Relaxed crystal structures

Li8InO6 (R-3), relaxed in r2SCAN:
{"group": "R-3", "cell": {"a": 5.475, "c": 15.5}, "sites": [["Li", "6c", 0, 0, 0.3454], ["Li", "18f", 0.0169, 0.3655, 0.8795], ["In", "3a", 0, 0, 0], ["O", "18f", 0.0086, 0.3548, 0.7502]]}

K2Li6CeO6 (R-3), relaxed in r2SCAN:
{"group": "R-3", "cell": {"a": 6.617, "c": 16.272}, "sites": [["K", "6c", 0, 0, 0.3364], ["Li", "18f", -0.0171, 0.2391, 0.8564], ["Ce", "3a", 0, 0, 0], ["O", "18f", 0.0752, 0.3985, 0.7572]]}

Na2Li6CeO6 (R-3), relaxed in r2SCAN:
{"group": "R-3", "cell": {"a": 5.717, "c": 16.246}, "sites": [["Na", "6c", 0, 0, 0.3364], ["Li", "18f", 0.0154, 0.3689, 0.8742], ["Ce", "3a", 0, 0, 0], ["O", "18f", 0.0192, 0.3554, 0.7537]]}

Li6SrPb2O6 (R-3), relaxed in r2SCAN:
{"group": "R-3", "cell": {"a": 5.887, "c": 18.567}, "sites": [["Pb", "6c", 0, 0, 0.3651], ["Li", "18f", 0.0309, 0.3676, 0.8702], ["Sr", "3a", 0, 0, 0], ["O", "18f", 0.0016, 0.3648, 0.7654]]}

Li6Si2O7 (R-3), relaxed in r2SCAN:
{"group": "R-3", "cell": {"a": 5.638, "c": 20.184}, "sites": [["Si", "6c", 0, 0, 0.08], ["Li", "18f", 0.0163, 0.4154, 0.876], ["O", "3a", 0, 0, 0], ["O", "18f", 0.0547, 0.4082, 0.7762]]}

Na6Li2MnO6 (R-3), relaxed in r2SCAN:
{"group": "R-3", "cell": {"a": 6.083, "c": 15.658}, "sites": [["Li", "6c", 0, 0, 0.3645], ["Na", "18f", 0.0479, 0.4049, 0.8904], ["Mn", "3a", 0, 0, 0], ["O", "18f", 0.0366, 0.409, 0.7354]]}

Li6Sr2PbO6 (R-3), relaxed in r2SCAN:
{"group": "R-3", "cell": {"a": 6.038, "c": 17.128}, "sites": [["Sr", "6c", 0, 0, 0.3325], ["Li", "18f", -0.0054, 0.3228, 0.8696], ["Pb", "3a", 0, 0, 0], ["O", "18f", -0.0068, 0.3266, 0.7577]]}

Li6Sr2PbO6 (R-3), relaxed in PBEsol:
{"group": "R-3", "cell": {"a": 6.018, "c": 17.056}, "sites": [["Sr", "6c", 0, 0, 0.3323], ["Li", "18f", -0.006, 0.3217, 0.8701], ["Pb", "3a", 0, 0, 0], ["O", "18f", -0.0076, 0.3258, 0.7573]]}

Li6Ba2MgO6 (R-3), relaxed in r2SCAN:
{"group": "R-3", "cell": {"a": 6.439, "c": 15.775}, "sites": [["Ba", "6c", 0, 0, 0.3393], ["Li", "18f", -0.0154, 0.2318, 0.8599], ["Mg", "3a", 0, 0, 0], ["O", "18f", 0.0644, 0.3851, 0.7534]]}

Li6Tl2TiO6 (R-3), relaxed in PBEsol:
{"group": "R-3", "cell": {"a": 6.694, "c": 14.245}, "sites": [["Tl", "6c", 0, 0, 0.3356], ["Li", "18f", -0.0118, 0.2506, 0.8602], ["Ti", "3a", 0, 0, 0], ["O", "18f", 0.0958, 0.4231, 0.7506]]}

Li6Ca2PbO6 (R-3), relaxed in r2SCAN:
{"group": "R-3", "cell": {"a": 5.882, "c": 16.592}, "sites": [["Ca", "6c", 0, 0, 0.3324], ["Li", "18f", -0.0057, 0.3281, 0.8715], ["Pb", "3a", 0, 0, 0], ["O", "18f", -0.0184, 0.3142, 0.7549]]}

Li6BaCd2O6 (R-3), relaxed in PBEsol:
{"group": "R-3", "cell": {"a": 5.885, "c": 16.715}, "sites": [["Cd", "6c", 0, 0, 0.3327], ["Li", "18f", -0.0023, 0.3406, 0.8726], ["Ba", "3a", 0, 0, 0], ["O", "18f", -0.0205, 0.3109, 0.7563]]}

Li6Sr2HgO6 (R-3), relaxed in PBEsol:
{"group": "R-3", "cell": {"a": 5.9, "c": 16.981}, "sites": [["Sr", "6c", 0, 0, 0.3325], ["Li", "18f", -0.0074, 0.3053, 0.8715], ["Hg", "3a", 0, 0, 0], ["O", "18f", 0.0018, 0.3336, 0.7575]]}

Li6PbCd2O6 (R-3), relaxed in r2SCAN:
{"group": "R-3", "cell": {"a": 5.806, "c": 16.635}, "sites": [["Cd", "6c", 0, 0, 0.3327], ["Li", "18f", -0.0038, 0.3324, 0.874], ["Pb", "3a", 0, 0, 0], ["O", "18f", -0.0156, 0.3164, 0.7561]]}
